Relaxed crystal structures

BeCoSiO4 (I-4), relaxed in r2SCAN+U:
{"group": "I-4", "cell": {"a": 4.408, "c": 7.397}, "sites": [["Si", "2a", 0, 0, 0], ["Co", "2b", 0, 0, 0.5], ["Be", "2c", 0, 0.5, 0.25], ["O", "8g", 0.1725, 0.2564, 0.1222]]}

BeCoSiO4 (I212121), relaxed in r2SCAN+U:
{"group": "I2_12_12_1", "cell": {"a": 6.174, "b": 6.591, "c": 6.565}, "sites": [["Co", "4a", 0.11, 0, 0.25], ["Be", "4b", 0.25, 0.6005, 0], ["Si", "4c", 0, 0.25, 0.8421], ["O", "8d", 0.2795, 0.2505, 0.2986], ["O", "8d", 0.4689, 0.4508, 0.0129]]}

CoAlBO4 (I-4), relaxed in r2SCAN+U:
{"group": "I-4", "cell": {"a": 4.533, "c": 6.952}, "sites": [["Al", "2a", 0, 0, 0], ["Co", "2b", 0, 0, 0.5], ["B", "2c", 0, 0.5, 0.25], ["O", "8g", 0.1675, 0.2896, 0.1309]]}

BeCoSiO4 (I-4), relaxed in r2SCAN+U:
{"group": "I-4", "cell": {"a": 4.393, "c": 7.558}, "sites": [["Be", "2a", 0, 0, 0], ["Co", "2b", 0, 0, 0.5], ["Si", "2c", 0, 0.5, 0.25], ["O", "8g", 0.1748, 0.2578, 0.1222]]}

CoScAlO4 (Imma), relaxed in r2SCAN+U:
{"group": "Imma", "cell": {"a": 6.088, "b": 5.833, "c": 8.44}, "sites": [["Al", "4a", 0, 0, 0], ["Sc", "4d", 0.25, 0.25, 0.75], ["Co", "4e", 0, 0.25, 0.3755], ["O", "8h", 0, 0.9885, 0.2271], ["O", "8i", 0.2139, 0.25, -0.0026]]}
